Relaxed structures from a DFT study of a regular Si-Si bond near the interface of SiO2 on Si(001)

They can include metastable forms and reference structures, such as a clean host or a free molecule. Learned potentials proposed many of the starting structures, and made any amorphous part.

A reaction's end (H8O87Si166), relaxed in HSE06:
261
Lattice="12.1738 0 0 0 12.1738 0 -0.3008 0.1299 29.8115" pbc="T T T"
O 0.963 8.333 0.039
O 5.981 6.092 0.138
Si 9.375 11.298 0.14
O 3.763 1.376 0.274
Si 2.457 8.959 0.426
O 10.437 10.153 0.528
Si 2.214 0.924 0.576
Si 4.489 5.568 0.649
Si 5.252 1.918 0.687
Si 7.463 6.642 0.708
Si 11.721 7.697 0.67
Si 7.133 10.595 0.655
Si 11.874 3.942 0.753
O 9.875 0.378 1.012
Si 9.514 3.332 0.965
Si 2.309 10.986 1.711
Si 3.516 7.35 1.84
Si 6.107 0.101 1.935
Si 1.086 2.462 1.965
Si 12.089 5.886 2.024
Si 7.204 8.617 1.956
Si 10.909 9.456 1.955
Si 4.822 3.744 2.067
Si 8.411 5.02 2.106
Si 9.661 1.429 2.253
Si 0.515 10.424 3.199
Si 4.17 11.573 3.158
Si 2.913 3.154 3.313
Si 1.763 6.655 3.28
Si 5.321 8.027 3.255
Si 7.797 0.706 3.448
Si 6.628 4.301 3.432
Si 10.25 5.589 3.438
Si 9.038 9.111 3.355
Si 11.58 1.8 3.477
Si 3.539 1.236 4.566
Si 1.125 8.559 4.568
Si 4.746 9.82 4.642
Si 10.871 3.696 4.716
Si 2.363 4.926 4.731
Si 5.98 6.196 4.657
Si 8.434 10.98 4.684
Si 12.123 12.124 4.744
Si 7.198 2.498 4.803
Si 9.649 7.374 4.797
Si 1.78 0.625 6.029
Si 5.323 1.848 6.027
Si 11.523 7.992 6.044
Si 2.928 9.171 5.989
Si 6.588 10.382 6.022
Si 9.057 3.088 6.092
Si 0.52 4.319 6.059
Si 4.193 5.544 6.052
Si 7.79 6.751 6.073
Si 10.254 11.573 6.059
Si 5.978 0.036 7.384
Si 9.662 1.244 7.406
Si 1.139 2.468 7.376
Si 4.77 3.689 7.387
Si 8.421 4.918 7.422
Si 12.097 6.148 7.402
Si 3.56 7.367 7.389
Si 7.196 8.574 7.419
Si 10.874 9.776 7.433
Si 2.354 10.981 7.39
Si 7.815 0.651 8.737
Si 11.489 1.871 8.746
Si 2.952 3.091 8.744
Si 6.593 4.284 8.761
Si 10.265 5.534 8.752
Si 1.747 6.739 8.755
Si 5.382 7.951 8.775
Si 9.036 9.157 8.777
Si 0.526 10.412 8.766
Si 4.167 11.586 8.753
Si -0.081 0.07 10.12
Si 3.556 1.258 10.094
Si 7.226 2.47 10.114
Si 10.891 3.705 10.107
Si 2.367 4.91 10.113
Si 5.98 6.103 10.133
Si 9.63 7.316 10.135
Si 1.116 8.562 10.093
Si 4.778 9.778 10.119
Si 8.428 11.01 10.101
Si 5.386 1.856 11.444
Si 2.941 9.148 11.439
Si 1.74 0.675 11.481
Si 9.056 3.113 11.463
Si 0.562 4.286 11.469
Si 4.164 5.504 11.518
Si 7.809 6.686 11.505
Si 11.472 7.936 11.454
Si 6.604 10.408 11.459
Si 10.252 11.638 11.453
Si 5.992 0.061 12.823
Si 9.673 1.308 12.817
Si 4.801 3.647 12.845
Si -0.04 6.111 12.802
Si 3.525 7.357 12.846
Si 7.182 8.558 12.778
Si 10.826 9.777 12.759
Si 2.325 10.972 12.761
Si 1.181 2.495 12.889
Si 8.438 4.871 12.915
Si 8.984 9.208 14.105
Si 0.495 10.33 14.079
Si 4.135 11.561 14.117
Si 7.823 0.759 14.156
Si 11.49 1.91 14.205
Si 10.351 5.517 14.177
Si 1.731 6.704 14.239
Si 5.368 7.986 14.153
Si 3.046 3.021 14.281
Si 6.571 4.231 14.275
Si 9.715 7.412 15.416
Si 8.368 11.074 15.423
Si -0.105 12.157 15.406
Si 5.972 6.173 15.478
Si 1.05 8.552 15.547
Si 4.769 9.792 15.531
Si 3.586 1.105 15.613
Si 10.918 3.719 15.628
Si 2.5 4.903 15.591
Si 7.142 2.399 15.745
Si 7.94 6.604 16.634
Si 10.279 11.438 16.71
Si 1.774 0.102 16.789
Si 2.833 9.357 16.806
Si 6.436 10.933 16.755
Si 8.882 3.568 16.879
Si 0.682 4.325 16.915
Si 11.248 8.464 16.868
Si 5.53 1.043 16.986
Si 4.304 5.579 17.003
O 8.29 5.079 17.11
O 10.734 9.958 17.236
O 2.324 10.824 17.305
O 0.398 5.774 17.598
H 4.791 4.352 17.699
H 10.036 0.144 17.882
O 7.847 7.641 17.89
O 3.081 8.425 18.145
O 1.264 0.765 18.185
O 1.057 3.345 18.166
O 6.875 10.165 18.152
O 9.215 3.123 18.421
O 11.342 7.842 18.374
Si 4.152 7.303 18.644
Si 11.707 6.349 18.83
Si 7.029 8.688 18.796
Si 1.591 2.091 19.026
O 10.37 5.473 18.984
O 5.545 8.075 18.951
Si 4.603 1.325 19.196
O 3.2 2.18 19.224
Si 9.668 4.156 19.59
O 4.31 12.012 19.814
O 3.734 6.72 20.125
O 5.629 2.104 20.178
O 0.411 6.338 20.164
O 7.834 8.836 20.185
O 0.789 1.981 20.428
O 10.762 3.409 20.476
O 8.418 4.65 20.456
H 2.126 11.002 20.625
O 6.093 5.738 20.81
O 10.595 0.866 21.111
O 8.002 1.446 21.072
H 2.407 7.963 21.078
Si 3.461 11.391 21.074
Si 11.539 2.191 21.157
O 8.739 11.132 21.156
Si 4.716 6.36 21.385
Si 6.554 2.01 21.498
Si 7.274 4.916 21.536
Si 8.122 9.686 21.528
Si 9.125 0.437 21.645
Si 0.54 6.951 21.646
O 1.706 8.06 21.726
O 4.213 10.109 21.708
O 6.725 3.501 22.093
O 11.322 7.641 22.055
O 3.355 0.358 22.22
O 5.048 7.702 22.208
O 4.02 5.231 22.302
O 6.725 9.807 22.313
O 9.182 8.989 22.504
O 5.87 1.068 22.633
O 0.807 5.688 22.619
Si 5.239 9.256 22.603
O 11.776 2.634 22.695
O 7.768 5.792 22.805
Si 4.352 1.135 23.218
O 3.921 2.684 23.183
O 9.958 4.531 23.219
Si 10.38 8.209 23.219
O 9.066 0.566 23.26
Si 3.898 4.235 23.57
Si 11.028 3.497 23.834
Si 8.955 5.614 23.886
O 9.74 7.003 24.096
Si 1.102 5.313 24.151
O 11.26 9.127 24.225
O 5.003 9.423 24.204
O 2.477 4.508 24.269
O 11.328 0.207 24.46
Si 9.885 0.914 24.593
O 4.27 0.451 24.69
O -0.063 4.321 24.7
O 5.062 4.53 24.659
O 10.18 2.498 24.784
O 1.161 6.665 25.013
O 1.736 11.968 24.95
O 4.812 7.059 25.151
O 8.426 5.082 25.307
Si 5.444 8.509 25.472
O 7.066 8.516 25.637
Si 0.262 12.112 25.591
Si 11.183 9.347 25.835
Si 3.115 12.257 25.764
O 9.09 0.427 25.886
Si 4.96 5.617 25.854
O 9.601 9.408 26.13
O -0.215 10.713 26.282
Si 1.135 7.353 26.47
O 2.269 8.503 26.52
O 0.364 1.261 26.564
O 11.877 8.105 26.623
O 2.937 1.363 26.749
O 6.297 5.751 26.734
Si 8.083 9.276 26.652
O 3.319 10.986 26.73
H 10.535 2.802 26.835
Si 7.76 5.076 26.776
O 3.701 5.217 26.762
O 7.49 10.771 26.844
O 4.819 8.969 26.897
O 7.446 3.573 27.244
Si 8.308 12.12 27.199
Si 3.323 9.467 27.273
Si 1.59 1.901 27.472
O 1.786 3.52 27.625
O 1.403 6.173 27.563
O 7.302 1.057 27.765
O 10.391 2.651 27.773
Si 2.502 4.985 27.808
O 8.725 5.9 27.784
H 10.825 1.812 27.934
O 8.166 8.487 28.055
Si 7.218 2.523 28.438
O 9.352 11.76 28.382
Si 8.735 7.168 28.822
O 1.255 1.202 28.896
O 3.005 9.39 28.858
O 5.753 2.548 29.153
H -0.145 4.358 29.188
H 6.055 10.503 29.22
O 3.178 5.174 29.269
O 10.258 7.446 29.358
O 8.308 2.842 29.562

A reaction's end (H8O87Si166), relaxed in HSE06:
261
Lattice="12.1738 0 0 0 12.1738 0 -0.3008 0.1299 29.8115" pbc="T T T"
O 1.239 8.385 0
Si 9.335 11.256 0.15
O 3.803 1.374 0.207
O 5.613 5.969 0.262
O 9.196 7.104 0.385
O 10.386 10.056 0.398
Si 2.251 0.93 0.539
Si 11.997 7.727 0.484
Si 2.679 9.025 0.475
Si 7.137 6.567 0.584
Si 5.273 1.909 0.706
Si 7.084 10.553 0.651
Si 11.853 3.884 0.766
Si 4.17 5.465 0.784
Si 9.507 3.227 0.94
H 9.821 6.722 1.019
O 9.882 0.206 1.161
Si 2.346 11.017 1.725
Si 10.926 9.381 1.808
Si 6.089 0.074 1.944
Si 8.223 4.913 1.948
Si 12.047 5.897 1.933
Si 7.094 8.534 1.908
Si 1.063 2.402 1.966
Si 3.448 7.343 1.957
Si 4.697 3.656 2.131
Si 9.627 1.36 2.294
Si 0.479 10.403 3.132
Si 9.009 9.035 3.24
Si 4.161 11.575 3.194
Si 10.119 5.55 3.297
Si 1.653 6.665 3.316
Si 5.283 7.989 3.309
Si 2.828 3.078 3.38
Si 6.541 4.248 3.423
Si 7.756 0.667 3.472
Si 11.55 1.765 3.483
Si 3.493 1.191 4.625
Si 10.818 3.696 4.648
Si 1.044 8.567 4.575
Si 8.411 10.901 4.632
Si 2.296 4.909 4.73
Si 5.946 6.151 4.67
Si 9.591 7.322 4.726
Si 4.702 9.795 4.663
Si 12.086 12.074 4.725
Si 7.142 2.466 4.806
Si 1.722 0.569 6.047
Si 0.449 4.304 6.039
Si 4.142 5.514 6.047
Si 11.443 7.96 6.02
Si 2.871 9.149 5.99
Si 6.567 10.344 6.01
Si 10.21 11.524 6.031
Si 5.283 1.822 6.054
Si 9.02 3.073 6.059
Si 7.761 6.717 6.06
Si 9.626 1.215 7.369
Si 1.08 2.443 7.356
Si 4.724 3.668 7.395
Si 8.392 4.891 7.412
Si 12.046 6.13 7.39
Si 3.515 7.341 7.383
Si 7.162 8.539 7.412
Si 10.816 9.739 7.424
Si 2.305 10.941 7.411
Si 5.954 12.172 7.381
Si 7.789 0.628 8.725
Si 11.441 1.84 8.733
Si 2.898 3.063 8.733
Si 1.702 6.711 8.747
Si 4.136 11.554 8.75
Si 6.558 4.263 8.755
Si 10.226 5.509 8.752
Si 5.343 7.923 8.766
Si 8.991 9.129 8.78
Si 0.473 10.369 8.766
Si 3.519 1.233 10.083
Si 7.196 2.447 10.104
Si 10.855 3.677 10.1
Si 2.325 4.883 10.107
Si 5.947 6.08 10.13
Si 9.595 7.291 10.139
Si 1.077 8.529 10.096
Si 4.747 9.75 10.117
Si 8.396 10.989 10.098
Si 12.052 12.214 10.11
Si 5.354 1.833 11.433
Si 2.908 9.123 11.436
Si 1.704 0.647 11.471
Si 9.023 3.091 11.46
Si 0.525 4.258 11.468
Si 4.129 5.478 11.51
Si 7.774 6.663 11.507
Si 11.438 7.908 11.461
Si 6.573 10.386 11.458
Si 10.219 11.612 11.453
Si 9.646 1.286 12.814
Si 4.776 3.624 12.839
Si -0.069 6.083 12.806
Si 3.497 7.333 12.841
Si 7.155 8.538 12.78
Si 10.802 9.755 12.764
Si 2.294 10.95 12.756
Si 5.961 12.216 12.819
Si 1.152 2.468 12.887
Si 8.409 4.85 12.915
Si 8.96 9.184 14.107
Si 0.472 10.311 14.086
Si 4.104 11.542 14.114
Si 7.796 0.744 14.151
Si 11.463 1.882 14.207
Si 10.323 5.492 14.181
Si 1.707 6.682 14.238
Si 5.339 7.966 14.152
Si 3.023 2.995 14.275
Si 6.544 4.213 14.276
Si 9.698 7.391 15.422
Si 8.345 11.058 15.415
Si -0.123 12.137 15.421
Si 5.949 6.157 15.482
Si 4.739 9.774 15.527
Si 3.566 1.085 15.616
Si 10.896 3.693 15.632
Si 2.491 4.882 15.584
Si 1.034 8.532 15.551
Si 7.124 2.385 15.747
Si 7.92 6.591 16.637
Si 6.409 10.925 16.737
Si 10.252 11.416 16.712
Si 1.761 0.083 16.806
Si 2.815 9.332 16.823
Si 8.863 3.556 16.892
Si 0.673 4.3 16.9
Si 11.235 8.446 16.872
Si 5.513 1.033 16.986
Si 4.287 5.56 17.015
O 8.266 5.066 17.116
O 10.702 9.934 17.239
O 2.303 10.8 17.319
O 0.382 5.761 17.554
H 4.779 4.328 17.698
H 10.003 0.12 17.886
O 7.827 7.636 17.887
O 6.843 10.162 18.133
O 1.278 0.759 18.204
O 1.06 3.338 18.162
O 3.071 8.397 18.16
O 9.199 3.122 18.437
O 11.359 7.83 18.379
Si 4.148 7.282 18.669
Si 11.721 6.328 18.81
Si 7.014 8.692 18.787
Si 1.606 2.095 19.032
O 10.376 5.466 18.967
O 5.536 8.068 18.961
Si 4.619 1.334 19.211
O 3.217 2.191 19.226
Si 9.68 4.158 19.596
O 4.326 12.03 19.847
O 0.46 6.279 20.121
O 5.657 2.118 20.181
O 3.757 6.704 20.165
O 7.834 8.883 20.159
O 0.819 1.997 20.442
O 10.787 3.416 20.467
O 8.452 4.67 20.481
H 2.163 11.019 20.709
O 6.133 5.771 20.827
H 2.435 7.996 21.047
O 8.045 1.495 21.081
Si 3.499 11.43 21.132
O 10.635 0.9 21.169
Si 11.577 2.226 21.182
O 8.758 11.183 21.161
Si 4.76 6.381 21.422
Si 6.588 2.038 21.501
Si 8.163 9.72 21.499
Si 7.308 4.942 21.559
Si 0.596 6.923 21.592
O 1.685 8.109 21.636
Si 9.153 0.479 21.676
O 4.273 10.169 21.784
O 11.343 7.535 22.005
O 6.744 3.529 22.105
O 5.082 7.741 22.216
O 3.398 0.421 22.255
O 6.794 9.815 22.336
O 4.12 5.271 22.401
O 9.264 8.999 22.402
O 5.923 1.084 22.637
O 0.961 5.694 22.578
Si 5.305 9.283 22.637
O 11.834 2.719 22.701
O 7.795 5.819 22.832
Si 10.445 8.22 23.138
O 10.014 4.611 23.223
O 9.074 0.608 23.291
Si 4.418 1.17 23.252
O 4.021 2.725 23.252
Si 3.986 4.269 23.665
Si 11.081 3.575 23.847
Si 9.004 5.679 23.896
Si 1.201 5.364 24.133
O 9.771 7.084 24.085
O 11.378 9.174 24.062
O 5.103 9.413 24.243
O 2.547 4.523 24.336
O 11.376 0.29 24.408
Si 9.933 0.992 24.597
O 4.346 0.475 24.721
O -0.007 4.429 24.687
O 10.211 2.573 24.767
O 5.113 4.546 24.799
O 1.326 6.754 24.931
O 1.8 12.048 24.923
O 8.498 5.164 25.334
O 4.877 7.069 25.271
Si 5.543 8.52 25.522
Si 0.311 12.191 25.536
O 7.169 8.492 25.678
Si 11.289 9.415 25.667
Si 3.164 0.124 25.773
O 9.183 0.492 25.918
O 9.695 9.502 25.912
Si 5.036 5.636 25.997
O -0.136 10.762 26.178
Si 1.227 7.412 26.403
O -0.203 8.171 26.448
O 0.373 1.314 26.533
O 2.374 8.53 26.61
Si 8.246 9.307 26.577
O 3.358 11.02 26.733
O 2.962 1.396 26.759
Si 7.89 5.142 26.824
O 6.412 5.789 26.826
O 7.597 10.768 26.82
O 4.939 9.05 26.925
O 3.803 5.245 26.958
Si 8.335 12.163 27.179
O 7.585 3.643 27.316
Si 3.44 9.518 27.313
Si 1.591 1.926 27.447
O 1.4 6.19 27.464
O 7.258 1.095 27.637
O 1.754 3.546 27.557
Si 2.456 4.999 27.823
O 8.954 5.928 27.792
O 8.565 8.524 27.96
Si 7.299 2.509 28.423
O 9.301 11.872 28.436
Si 9.352 7.278 28.606
O 1.271 1.231 28.878
O 10.934 7.493 28.865
O 3.234 9.465 28.92
H 7.055 6.954 28.968
H -0.237 4.202 29.155
H 6.026 10.522 29.194
O 5.901 2.585 29.259
O 8.56 2.634 29.415
O 2.866 5.124 29.383
